Relaxed structures from a DFT study of these cases:
- (cyclopentadienyl)tris(dimethylamido)hafnium adsorbed on a full inhibitor layer of methanesulfonic acid (bound by MeSO3H → CH3SO3* + ½ H2; 5.4 per nm²) on bare Cu(111)
- the reaction HfCp(NMe2)3 → Hf(C5H5)(NMe2)2* + NMe2* (HfCp(NMe2)3 = (cyclopentadienyl)tris(dimethylamido)hafnium) at a full inhibitor layer of methanesulfonic acid (bound by MeSO3H → CH3SO3* + ½ H2; 5.4 per nm²) on bare Cu(111)
- the reaction HfCp(NMe2)3 → C11H22HfN3* + H* (by C-H scission; HfCp(NMe2)3 = (cyclopentadienyl)tris(dimethylamido)hafnium) at a full inhibitor layer of methanesulfonic acid (bound by MeSO3H → CH3SO3* + ½ H2; 5.4 per nm²) on bare Cu(111)
- the reaction [CH3O3S]* + HfCp(NMe2)3 → NMe2* + [CH3O3S]Hf(C5H5)(NMe2)2 (HfCp(NMe2)3 = (cyclopentadienyl)tris(dimethylamido)hafnium) at a full inhibitor layer of methanesulfonic acid (bound by MeSO3H → CH3SO3* + ½ H2; 5.4 per nm²) on bare Cu(111)
- (cyclopentadienyl)tris(dimethylamido)hafnium adsorbed on a full inhibitor layer of methanesulfonic acid (bound by MeSO3H → CH3SO3* + ½ H2; 5.4 per nm²), less one molecule per cell, on bare Cu(111)
- the reaction HfCp(NMe2)3 → C11H22HfN3* + H* (by C-H scission; HfCp(NMe2)3 = (cyclopentadienyl)tris(dimethylamido)hafnium) at a full inhibitor layer of methanesulfonic acid (bound by MeSO3H → CH3SO3* + ½ H2; 5.4 per nm²), less one molecule per cell, on bare Cu(111)
- the reaction [CH3O3S]* + HfCp(NMe2)3 → NMe2* + [CH3O3S]Hf(C5H5)(NMe2)2* (HfCp(NMe2)3 = (cyclopentadienyl)tris(dimethylamido)hafnium) at a full inhibitor layer of methanesulfonic acid (bound by MeSO3H → CH3SO3* + ½ H2; 5.4 per nm²), less one molecule per cell, on bare Cu(111)
- the reaction HfCp(NMe2)3 → Hf(C5H5)(NMe2)2* + NMe2* (HfCp(NMe2)3 = (cyclopentadienyl)tris(dimethylamido)hafnium) at a full inhibitor layer of methanesulfonic acid (bound by MeSO3H → CH3SO3* + ½ H2; 5.4 per nm²), less one molecule per cell, on bare Cu(111)

They can include metastable forms and reference structures, such as a clean host or a free molecule. Learned potentials proposed many of the starting structures, and made any amorphous part.

A slab (C19Cu108H47HfN3O24S8), relaxed in r2SCAN+rVV10 with the first 54 atoms held:
210
Lattice="13.0813 0 0 -6.5407 11.3288 0 0 0 30" pbc="T T F"
Cu 2.907 0 6
Cu 7.267 0 6
Cu 11.628 0 6
Cu 0.727 1.259 6
Cu 5.087 1.259 6
Cu 9.448 1.259 6
Cu -1.454 2.518 6
Cu 2.907 2.518 6
Cu 7.267 2.518 6
Cu 0.727 3.776 6
Cu 5.087 3.776 6
Cu 9.448 3.776 6
Cu -1.454 5.035 6
Cu 2.907 5.035 6
Cu 7.267 5.035 6
Cu -3.634 6.294 6
Cu 0.727 6.294 6
Cu 5.087 6.294 6
Cu -1.454 7.553 6
Cu 2.907 7.553 6
Cu 7.267 7.553 6
Cu -3.634 8.811 6
Cu 0.727 8.811 6
Cu 5.087 8.811 6
Cu -5.814 10.07 6
Cu -1.453 10.07 6
Cu 2.907 10.07 6
Cu 1.454 0 8.056
Cu 5.814 0 8.056
Cu 10.174 0 8.056
Cu -0.727 1.259 8.056
Cu 3.634 1.259 8.056
Cu 7.994 1.259 8.056
Cu 1.454 2.518 8.056
Cu 5.814 2.518 8.056
Cu 10.174 2.518 8.056
Cu -0.727 3.776 8.056
Cu 3.634 3.776 8.056
Cu 7.994 3.776 8.056
Cu -2.907 5.035 8.056
Cu 1.454 5.035 8.056
Cu 5.814 5.035 8.056
Cu -0.727 6.294 8.056
Cu 3.634 6.294 8.056
Cu 7.994 6.294 8.056
Cu -2.907 7.553 8.056
Cu 1.454 7.553 8.056
Cu 5.814 7.553 8.056
Cu -5.087 8.811 8.056
Cu -0.727 8.811 8.056
Cu 3.634 8.811 8.056
Cu -2.907 10.07 8.056
Cu 1.454 10.07 8.056
Cu 5.814 10.07 8.056
Cu 10.889 1.244 10.128
Cu 2.171 1.261 10.096
Cu 6.529 1.252 10.127
Cu -0.004 2.495 10.133
Cu 4.347 2.519 10.126
Cu 8.709 2.491 10.105
Cu 10.89 3.748 10.12
Cu 2.168 3.768 10.108
Cu 6.531 3.756 10.133
Cu -0.013 5.002 10.127
Cu 4.345 5.02 10.135
Cu 8.714 5 10.1
Cu -2.172 6.276 10.092
Cu 2.173 6.271 10.13
Cu 6.524 6.261 10.094
Cu -0.01 7.52 10.09
Cu 4.337 7.526 10.094
Cu 8.716 7.529 10.071
Cu -2.198 8.797 10.111
Cu 2.18 8.793 10.091
Cu 6.529 8.8 10.081
Cu -4.385 10.037 10.107
Cu -0.017 10.066 10.097
Cu 4.337 10.067 10.093
Cu -2.174 11.321 10.083
Cu 2.169 11.317 10.128
Cu 6.533 11.306 10.132
Cu 7.249 7.522 12.049
Cu 0.703 8.791 12.048
Cu 5.074 8.795 12.047
Cu -3.648 11.29 12.045
Cu 0.78 1.197 12.15
Cu 5.034 1.282 12.13
Cu -1.441 2.504 12.15
Cu 9.441 3.755 12.146
Cu -1.504 4.991 12.136
Cu 7.32 5.035 12.134
Cu 0.725 6.266 12.126
Cu 5.069 6.328 12.133
Cu 9.447 6.271 12.063
Cu 2.885 7.529 12.148
Cu -1.467 7.559 12.111
Cu -3.665 8.778 12.136
Cu -1.502 10.042 12.122
Cu 2.884 10.043 12.133
Cu 0.71 11.302 12.132
Cu 5.056 11.278 12.128
Cu 9.442 1.239 12.169
Cu 2.894 2.484 12.153
Cu 7.258 2.497 12.163
Cu 0.722 3.746 12.167
Cu 5.1 3.775 12.168
Cu 2.911 5.006 12.177
Cu 7.246 10.016 12.192
O 8.771 2.499 13.792
O 2.232 3.747 13.81
O -4.081 8.007 14.008
O 7.079 0.032 14.142
O 11.651 0.004 14.145
O 0.571 6.101 14.128
O -1.346 7.589 14.139
O 2.823 7.585 14.111
O 2.829 10.003 14.086
O 0.759 1.083 14.223
O 4.958 1.238 14.189
O -1.28 2.428 14.188
O 5.192 4.028 14.18
O -1.686 5.183 14.178
O 7.355 5.154 14.19
O 5.312 6.466 14.159
O 6.964 9.316 14.175
O -1.575 10.147 14.157
S 5.687 0.024 14.605
S -0.665 1.163 14.624
S 5.942 5.217 14.63
S -0.809 6.298 14.592
S 8.052 8.668 14.947
S 2.639 8.803 14.931
H -3.86 10.713 14.968
S 8.657 2.37 15.333
S 2.145 3.915 15.347
H 4.915 8.78 15.492
H 2.635 1.637 15.621
H 9.106 4.671 15.598
O 7.276 2.528 15.73
H 4.101 2.66 15.732
H 10.584 3.667 15.706
O 1.403 8.817 15.681
C -4.128 9.974 15.719
O 9.326 1.177 15.789
O 0.778 3.732 15.785
O 2.804 5.124 15.767
C 3.058 2.559 16.013
C 9.539 3.753 15.988
O 7.594 7.797 15.997
C 3.988 8.819 16.063
H -3.236 9.529 16.156
C -0.773 6.36 16.34
C 12.363 1.1 16.372
C 5.891 5.232 16.378
C -0.811 11.286 16.355
H -4.769 10.405 16.486
H 11.31 1.167 16.643
H 4.834 5.284 16.637
H -0.12 7.195 16.59
H 3.922 9.742 16.64
H -0.37 10.324 16.608
H 4.71 0.048 16.725
H 12.773 0.136 16.668
H 6.354 0.781 16.694
H -0.13 1.935 16.747
H 6.35 4.304 16.712
H -0.359 5.417 16.689
H 6.442 6.111 16.702
H -1.793 6.522 16.686
H 3.887 7.951 16.713
H 2.921 2.624 17.093
H 9.405 3.685 17.068
H 1.751 10.268 17.626
H 6.468 9.575 17.747
H 2.328 6.546 17.773
H 1.398 7.993 18.137
H 9.926 0.868 18.469
H 5.74 8.136 18.452
C 1.957 7.178 18.592
C 1.826 10.629 18.643
C 6.235 9.076 18.701
H -0.183 0.394 19.047
C 9.237 0.318 19.091
H 4.323 6.043 19.051
H 1.261 6.559 19.184
H 7.199 8.839 19.177
N 3.035 7.684 19.416
N 5.403 9.893 19.556
H 0.339 9.385 19.751
C 1.08 10.172 19.76
C 3.861 6.583 19.892
C 6.079 11.118 19.924
Hf 3.503 9.507 20.202
C 9.047 0.476 20.484
H 3.269 5.851 20.463
H 4.663 6.942 20.542
H -6.074 10.914 20.481
H 11.988 0.411 20.566
C 1.498 10.898 20.895
H 9.568 1.17 21.127
H 1.133 10.775 21.903
N 3.855 9.045 22.167
H 5.865 9.62 22.305
H 1.905 8.288 22.388
C 5.062 9.24 22.937
C 2.797 8.497 22.987
H 5.406 8.296 23.388
H 3.104 7.548 23.454
H 2.501 9.176 23.803
H 4.914 9.952 23.766

A slab (C19Cu108H47HfN3O24S8), relaxed in r2SCAN+rVV10 with the first 54 atoms held:
210
Lattice="13.0813 0 0 -6.5407 11.3288 0 0 0 30" pbc="T T F"
Cu 2.907 0 6
Cu 7.267 0 6
Cu 11.628 0 6
Cu 0.727 1.259 6
Cu 5.087 1.259 6
Cu 9.448 1.259 6
Cu -1.454 2.518 6
Cu 2.907 2.518 6
Cu 7.267 2.518 6
Cu 0.727 3.776 6
Cu 5.087 3.776 6
Cu 9.448 3.776 6
Cu -1.454 5.035 6
Cu 2.907 5.035 6
Cu 7.267 5.035 6
Cu -3.634 6.294 6
Cu 0.727 6.294 6
Cu 5.087 6.294 6
Cu -1.454 7.553 6
Cu 2.907 7.553 6
Cu 7.267 7.553 6
Cu -3.634 8.811 6
Cu 0.727 8.811 6
Cu 5.087 8.811 6
Cu -5.814 10.07 6
Cu -1.453 10.07 6
Cu 2.907 10.07 6
Cu 1.454 0 8.056
Cu 5.814 0 8.056
Cu 10.174 0 8.056
Cu -0.727 1.259 8.056
Cu 3.634 1.259 8.056
Cu 7.994 1.259 8.056
Cu 1.454 2.518 8.056
Cu 5.814 2.518 8.056
Cu 10.174 2.518 8.056
Cu -0.727 3.776 8.056
Cu 3.634 3.776 8.056
Cu 7.994 3.776 8.056
Cu -2.907 5.035 8.056
Cu 1.454 5.035 8.056
Cu 5.814 5.035 8.056
Cu -0.727 6.294 8.056
Cu 3.634 6.294 8.056
Cu 7.994 6.294 8.056
Cu -2.907 7.553 8.056
Cu 1.454 7.553 8.056
Cu 5.814 7.553 8.056
Cu -5.087 8.811 8.056
Cu -0.727 8.811 8.056
Cu 3.634 8.811 8.056
Cu -2.907 10.07 8.056
Cu 1.454 10.07 8.056
Cu 5.814 10.07 8.056
Cu 10.89 1.245 10.126
Cu 2.171 1.263 10.095
Cu 6.53 1.254 10.123
Cu -0.004 2.496 10.133
Cu 4.346 2.519 10.122
Cu 8.71 2.492 10.101
Cu 10.891 3.748 10.117
Cu 2.167 3.769 10.107
Cu 6.532 3.756 10.13
Cu -0.013 5.001 10.124
Cu 4.344 5.02 10.132
Cu 8.715 5.001 10.098
Cu -2.172 6.278 10.09
Cu 2.173 6.27 10.125
Cu 6.524 6.262 10.09
Cu -0.008 7.521 10.086
Cu 4.337 7.527 10.089
Cu 8.717 7.53 10.068
Cu -2.196 8.798 10.107
Cu 2.181 8.795 10.087
Cu 6.529 8.802 10.075
Cu -4.383 10.037 10.104
Cu -0.016 10.067 10.092
Cu 4.337 10.069 10.09
Cu -2.174 11.322 10.08
Cu 2.17 11.319 10.126
Cu 6.534 11.308 10.13
Cu 7.248 7.527 12.043
Cu 0.706 8.794 12.041
Cu 5.074 8.798 12.041
Cu -3.647 11.293 12.041
Cu 5.035 1.284 12.125
Cu 9.441 3.759 12.142
Cu -1.505 4.995 12.133
Cu 7.319 5.041 12.129
Cu 0.726 6.266 12.118
Cu 5.069 6.33 12.126
Cu 9.446 6.277 12.062
Cu 2.886 7.532 12.137
Cu -1.463 7.562 12.106
Cu -3.661 8.781 12.132
Cu -1.499 10.045 12.117
Cu 2.886 10.047 12.134
Cu 0.712 11.304 12.127
Cu 5.059 11.28 12.126
Cu 0.78 1.199 12.15
Cu 9.444 1.242 12.165
Cu -1.44 2.506 12.151
Cu 2.895 2.486 12.151
Cu 7.259 2.501 12.16
Cu 0.721 3.748 12.169
Cu 5.101 3.777 12.163
Cu 2.912 5.008 12.176
Cu 7.249 10.018 12.187
O 8.772 2.51 13.783
O 2.229 3.742 13.807
O -4.053 8.012 14.01
O 7.08 0.037 14.136
O 11.653 0 14.145
O 0.571 6.079 14.12
O -1.318 7.6 14.133
O 2.798 7.579 14.095
O 2.828 9.999 14.09
O 0.757 1.085 14.227
O 4.958 1.242 14.184
O -1.285 2.426 14.193
O 5.192 4.031 14.176
O -1.7 5.199 14.179
O 7.351 5.165 14.185
O 5.303 6.469 14.156
O 6.979 9.303 14.161
O -1.574 10.151 14.153
S 5.688 0.028 14.6
S -0.667 1.161 14.628
S 5.939 5.223 14.625
S -0.804 6.301 14.588
S 8.069 8.666 14.941
S 2.655 8.793 14.93
H -3.868 10.727 14.966
S 8.655 2.383 15.325
S 2.147 3.916 15.347
H 4.948 8.756 15.422
H 2.636 1.64 15.641
H 9.101 4.684 15.592
O 7.272 2.537 15.716
H 4.107 2.661 15.712
H 10.579 3.679 15.708
O 1.443 8.813 15.718
C -4.126 9.982 15.715
O 9.324 1.191 15.781
O 0.783 3.731 15.791
O 2.803 5.129 15.758
C 3.069 2.565 16.013
C 9.532 3.766 15.984
O 7.61 7.793 15.987
C 4.038 8.777 16.019
H -3.229 9.546 16.149
C -0.764 6.367 16.337
C -0.802 11.292 16.349
C 12.361 1.092 16.377
C 5.894 5.237 16.374
H -4.771 10.404 16.484
H 4.839 5.288 16.641
H -0.096 7.192 16.585
H 3.956 7.884 16.636
H 3.995 9.678 16.632
H -0.314 10.35 16.598
H 4.718 0.005 16.724
H 12.784 0.132 16.668
H 6.328 0.813 16.687
H 11.308 1.143 16.654
H 6.356 4.308 16.704
H -0.366 5.417 16.687
H 6.448 6.115 16.696
H -1.782 6.548 16.68
H -0.14 1.931 16.753
H 2.952 2.646 17.094
H 9.393 3.699 17.064
H 2.045 10.614 17.432
H 6.467 9.554 17.761
H 2.721 6.423 18.007
H 1.74 7.881 17.981
H 5.6 8.183 18.45
C 1.897 10.822 18.481
C 2.189 7.144 18.644
C 6.136 9.097 18.707
H 9.82 1.202 18.836
H -0.158 0.425 19.047
H 1.385 6.583 19.149
H 0.374 9.317 19.094
C 9.082 0.514 19.224
H 7.05 8.817 19.255
C 1.003 10.156 19.35
N 5.299 9.977 19.486
H 4.42 6.131 19.65
N 3.083 7.769 19.597
C 6.021 11.161 19.902
Hf 3.393 9.7 20.178
C 3.818 6.753 20.331
H 11.93 0.485 20.513
H -6.178 10.903 20.51
C 8.589 0.471 20.55
C 1.095 10.755 20.625
H 3.145 6.078 20.88
H 4.501 7.2 21.059
H 8.896 1.11 21.366
H 0.536 10.46 21.5
H 5.772 8.996 21.819
N 3.821 9.707 22.196
C 5.116 9.234 22.658
H 2.056 10.478 23.054
H 5.019 8.333 23.283
H 5.619 9.997 23.273
C 3.03 10.091 23.346
H 3.539 10.868 23.939
H 2.861 9.238 24.021

A slab (C8Cu108H24O24S8), relaxed in r2SCAN+rVV10 with the first 54 atoms held:
172
Lattice="13.0813 0 0 -6.5407 11.3288 0 0 0 25" pbc="T T F"
Cu 2.907 0 6
Cu 7.267 0 6
Cu 11.628 0 6
Cu 0.727 1.259 6
Cu 5.087 1.259 6
Cu 9.448 1.259 6
Cu -1.454 2.518 6
Cu 2.907 2.518 6
Cu 7.267 2.518 6
Cu 0.727 3.776 6
Cu 5.087 3.776 6
Cu 9.448 3.776 6
Cu -1.454 5.035 6
Cu 2.907 5.035 6
Cu 7.267 5.035 6
Cu -3.634 6.294 6
Cu 0.727 6.294 6
Cu 5.087 6.294 6
Cu -1.454 7.553 6
Cu 2.907 7.553 6
Cu 7.267 7.553 6
Cu -3.634 8.811 6
Cu 0.727 8.811 6
Cu 5.087 8.811 6
Cu -5.814 10.07 6
Cu -1.453 10.07 6
Cu 2.907 10.07 6
Cu 1.454 0 8.056
Cu 5.814 0 8.056
Cu 10.174 0 8.056
Cu -0.727 1.259 8.056
Cu 3.634 1.259 8.056
Cu 7.994 1.259 8.056
Cu 1.454 2.518 8.056
Cu 5.814 2.518 8.056
Cu 10.174 2.518 8.056
Cu -0.727 3.776 8.056
Cu 3.634 3.776 8.056
Cu 7.994 3.776 8.056
Cu -2.907 5.035 8.056
Cu 1.454 5.035 8.056
Cu 5.814 5.035 8.056
Cu -0.727 6.294 8.056
Cu 3.634 6.294 8.056
Cu 7.994 6.294 8.056
Cu -2.907 7.553 8.056
Cu 1.454 7.553 8.056
Cu 5.814 7.553 8.056
Cu -5.087 8.811 8.056
Cu -0.727 8.811 8.056
Cu 3.634 8.811 8.056
Cu -2.907 10.07 8.056
Cu 1.454 10.07 8.056
Cu 5.814 10.07 8.056
Cu 2.164 1.234 10.098
Cu 6.536 1.249 10.106
Cu 10.884 1.24 10.146
Cu -0.011 2.51 10.14
Cu 4.366 2.502 10.112
Cu 8.726 2.5 10.117
Cu 10.896 3.746 10.114
Cu 2.17 3.75 10.097
Cu 6.542 3.775 10.135
Cu 0.016 5.014 10.107
Cu 4.351 5.007 10.125
Cu 8.715 5.023 10.143
Cu 2.178 6.248 10.092
Cu -2.205 6.261 10.083
Cu 6.542 6.284 10.139
Cu -0.006 7.531 10.081
Cu 4.348 7.52 10.075
Cu -2.214 8.801 10.102
Cu 2.174 8.784 10.064
Cu 6.54 8.785 10.075
Cu -4.358 10.054 10.119
Cu -0.011 10.082 10.085
Cu 4.337 10.06 10.092
Cu -2.189 11.325 10.11
Cu 2.168 11.311 10.118
Cu 6.517 11.319 10.098
Cu 8.709 7.536 10.156
Cu 0.672 8.817 12.031
Cu 0.736 1.212 12.122
Cu 5.109 1.278 12.146
Cu 2.912 2.476 12.085
Cu 7.271 2.528 12.12
Cu 9.432 3.742 12.145
Cu -1.394 5.021 12.051
Cu 0.724 6.309 12.136
Cu 5.045 6.296 12.112
Cu -1.46 7.529 12.054
Cu 2.923 7.494 12.066
Cu 5.052 8.772 12.05
Cu -1.455 10.018 12.084
Cu 2.886 9.991 12.122
Cu 7.233 10.041 12.066
Cu 5.036 11.214 12.143
Cu -3.652 11.316 12.134
Cu 7.246 0.007 12.153
Cu 9.447 1.205 12.19
Cu 11.611 2.471 12.17
Cu 0.735 3.735 12.185
Cu 5.082 3.741 12.167
Cu 2.898 4.963 12.156
Cu 7.274 5.044 12.196
Cu -3.63 6.313 12.172
Cu 7.22 7.564 12.195
Cu -3.656 8.803 12.211
O 8.159 1.06 13.837
O 1.92 6.975 13.822
O 1.561 9.356 13.808
O 1.926 3.996 13.887
O -1.26 4.96 14.029
O 3.124 0.099 14.134
O 0.686 1.1 14.128
O 6.856 8.329 14.137
O -1.384 10.037 14.079
O 5.283 1.138 14.247
O 11.596 2.164 14.183
O 9.614 3.865 14.175
O -3.276 6.277 14.242
O 4.856 6.318 14.158
O -3.855 8.791 14.224
O 5.21 11.057 14.184
O 5.04 3.888 14.251
O 7.053 5.242 14.301
S 12.376 0.996 14.622
S -2.624 5.003 14.581
S -2.027 11.257 14.593
S 5.626 5.174 14.668
S 1.583 8.147 14.711
S 7.981 8.77 15.01
H 3.859 8.536 15.137
S 8.221 0.916 15.373
S 1.84 4.065 15.42
O 0.393 7.948 15.474
H 2.223 1.749 15.598
H 6.443 2.416 15.642
H 3.741 2.696 15.597
H 8.028 3.247 15.564
O -5.367 9.983 15.739
O 9.588 0.912 15.824
H 8.113 6.553 15.82
C 2.97 8.41 15.756
O 0.87 11.146 15.833
O 0.483 3.918 15.882
O 2.559 5.215 15.923
C 7.479 2.402 15.97
C 2.722 2.639 15.974
C -2.425 4.897 16.318
C 8.195 7.537 16.265
H 2.753 9.319 16.317
C -2.095 11.05 16.333
C 12.465 1.015 16.369
C 5.526 5.254 16.42
H 3.051 7.53 16.39
H -1.96 3.933 16.512
H -2.849 10.286 16.511
H -0.183 1.979 16.632
H -1.757 5.702 16.619
H 0.023 0.183 16.652
H 11.452 0.904 16.741
H 4.48 5.09 16.675
H 5.841 6.251 16.716
H -3.895 7.69 16.69
H -1.103 10.745 16.654
H 4.144 0.662 16.785
H 6.183 4.495 16.839
H 9.677 4.975 16.787
H 7.432 7.725 17.018
H 7.556 2.353 17.056
H 2.696 2.68 17.063

A slab (C19Cu108H47HfN3O24S8), relaxed in r2SCAN+rVV10 with the first 54 atoms held:
210
Lattice="13.0813 0 0 -6.5407 11.3288 0 0 0 30" pbc="T T F"
Cu 2.907 0 6
Cu 7.267 0 6
Cu 11.628 0 6
Cu 0.727 1.259 6
Cu 5.087 1.259 6
Cu 9.448 1.259 6
Cu -1.454 2.518 6
Cu 2.907 2.518 6
Cu 7.267 2.518 6
Cu 0.727 3.776 6
Cu 5.087 3.776 6
Cu 9.448 3.776 6
Cu -1.454 5.035 6
Cu 2.907 5.035 6
Cu 7.267 5.035 6
Cu -3.634 6.294 6
Cu 0.727 6.294 6
Cu 5.087 6.294 6
Cu -1.454 7.553 6
Cu 2.907 7.553 6
Cu 7.267 7.553 6
Cu -3.634 8.811 6
Cu 0.727 8.811 6
Cu 5.087 8.811 6
Cu -5.814 10.07 6
Cu -1.453 10.07 6
Cu 2.907 10.07 6
Cu 1.454 0 8.056
Cu 5.814 0 8.056
Cu 10.174 0 8.056
Cu -0.727 1.259 8.056
Cu 3.634 1.259 8.056
Cu 7.994 1.259 8.056
Cu 1.454 2.518 8.056
Cu 5.814 2.518 8.056
Cu 10.174 2.518 8.056
Cu -0.727 3.776 8.056
Cu 3.634 3.776 8.056
Cu 7.994 3.776 8.056
Cu -2.907 5.035 8.056
Cu 1.454 5.035 8.056
Cu 5.814 5.035 8.056
Cu -0.727 6.294 8.056
Cu 3.634 6.294 8.056
Cu 7.994 6.294 8.056
Cu -2.907 7.553 8.056
Cu 1.454 7.553 8.056
Cu 5.814 7.553 8.056
Cu -5.087 8.811 8.056
Cu -0.727 8.811 8.056
Cu 3.634 8.811 8.056
Cu -2.907 10.07 8.056
Cu 1.454 10.07 8.056
Cu 5.814 10.07 8.056
Cu -0.005 7.535 10.041
Cu 2.164 1.224 10.095
Cu 6.538 1.239 10.1
Cu 10.884 1.248 10.148
Cu -0.01 2.499 10.13
Cu 4.368 2.494 10.08
Cu 8.718 2.494 10.106
Cu 2.165 3.761 10.085
Cu 6.537 3.76 10.126
Cu 10.898 3.756 10.107
Cu -0.004 5.015 10.103
Cu 4.354 5.015 10.101
Cu 8.709 5.022 10.111
Cu -2.192 6.271 10.093
Cu 2.174 6.28 10.111
Cu 6.541 6.284 10.128
Cu 4.333 7.526 10.081
Cu 8.71 7.535 10.106
Cu -2.197 8.803 10.114
Cu 2.174 8.792 10.117
Cu 6.543 8.797 10.087
Cu -4.374 10.06 10.115
Cu -0.007 10.065 10.129
Cu 4.332 10.076 10.099
Cu -2.19 11.305 10.121
Cu 2.174 11.309 10.129
Cu 6.528 11.313 10.132
Cu 2.897 2.499 12.042
Cu 5.064 8.789 12.02
Cu 0.764 1.255 12.149
Cu 5.088 1.256 12.099
Cu 7.253 2.502 12.121
Cu 5.036 3.739 12.115
Cu 9.428 3.738 12.091
Cu -1.41 5.014 12.097
Cu 2.871 4.998 12.123
Cu -3.636 6.322 12.114
Cu 0.709 6.301 12.116
Cu 5.053 6.309 12.095
Cu -1.443 7.535 12.093
Cu -3.616 8.801 12.131
Cu 0.695 8.77 12.122
Cu 7.243 10.043 12.148
Cu 5.061 11.258 12.148
Cu 9.45 1.218 12.182
Cu 11.623 2.508 12.157
Cu 0.755 3.773 12.167
Cu 7.27 5.016 12.152
Cu 2.894 7.497 12.167
Cu 7.236 7.539 12.161
Cu -1.454 10.02 12.184
Cu 2.873 10.011 12.177
Cu -3.66 11.305 12.154
Cu 0.705 11.282 12.162
H -0.048 7.557 13.056
O 8.083 1.158 13.8
O 7.958 8.647 13.838
O 5.142 1.226 14.13
O 9.5 3.869 14.093
O -1.439 5.073 14.123
O 5.067 6.299 14.114
O 5.26 11.306 14.15
O 3.013 0.044 14.225
O 0.738 1.339 14.193
O 11.639 2.394 14.201
O 4.88 3.878 14.16
O 7.073 4.929 14.222
O -3.515 6.303 14.194
O 2.626 7.411 14.195
O 2.438 9.812 14.198
O 1.601 4.633 14.302
H 5.104 8.975 14.299
O -1.453 10.119 14.333
S -0.667 1.227 14.638
S -2.841 5.046 14.568
S 5.663 5.051 14.607
S 4.418 0.061 14.662
S 2.887 8.638 14.967
H -1.163 7.789 15.171
C 4.583 8.838 15.248
S 8.155 0.973 15.336
H 0.124 6.46 15.294
S 7.797 8.645 15.366
H -2.984 9.082 15.426
H 6.398 2.454 15.6
H 7.97 3.301 15.619
H 2.079 2.228 15.708
H 3.544 3.237 15.711
H 4.961 7.953 15.732
O 9.523 0.942 15.785
S 1.571 4.497 15.772
C -0.382 7.296 15.75
O 7.103 7.459 15.808
O 7.268 9.913 15.801
O 0.757 11.227 15.77
H 4.703 9.728 15.859
C 7.419 2.437 15.971
C -3.672 8.525 16.049
H -3.381 7.485 16.085
C 2.563 3.095 16.159
O 0.26 4.26 16.331
C -2.833 4.907 16.316
O 2.32 8.561 16.321
C 4.388 0.304 16.406
C -0.651 1.206 16.388
C 5.52 5.068 16.35
O 2.258 5.652 16.427
H 10.601 3.902 16.542
H 4.49 5.357 16.55
H 4.07 1.33 16.56
H 0.006 0.393 16.687
H 11.406 1.042 16.712
H -0.284 2.183 16.699
H 5.72 4.071 16.729
H 9.23 5.069 16.668
H -2.142 5.639 16.727
H 6.22 5.796 16.746
H -1.538 9.167 16.74
H 5.398 0.15 16.773
H -2.875 10.953 16.848
N -0.052 7.706 16.903
H 7.452 2.343 17.057
H -3.75 8.939 17.052
H 2.606 3.01 17.245
H 0.025 9.72 17.343
C -0.705 8.914 17.382
H 4.962 7.397 17.478
H 2.39 10.221 18.011
Hf 1.903 7.159 18.113
C 4.491 7.32 18.441
H -1.03 8.796 18.415
H 3.92 5.155 18.591
H -1.217 5.086 18.712
H 0.637 3.682 18.994
C 3.925 6.143 19.028
H -1.093 6.837 18.972
C 1.934 10.132 18.997
H 1.095 10.848 19.045
N 0.736 5.784 19.093
C -0.695 5.872 19.28
N 1.484 8.783 19.265
H 4.956 9.301 19.315
H 2.229 4.325 19.429
C 4.587 8.294 19.455
C 1.159 4.476 19.551
H 2.671 10.451 19.75
H -0.963 5.73 20.339
C 3.652 6.447 20.386
H 0.924 4.331 20.617
C 4.087 7.754 20.646
C 0.841 8.733 20.559
H -0.028 9.41 20.604
H 0.515 7.722 20.797
H 3.181 5.781 21.095
H 1.536 9.056 21.35
H 3.979 8.278 21.585
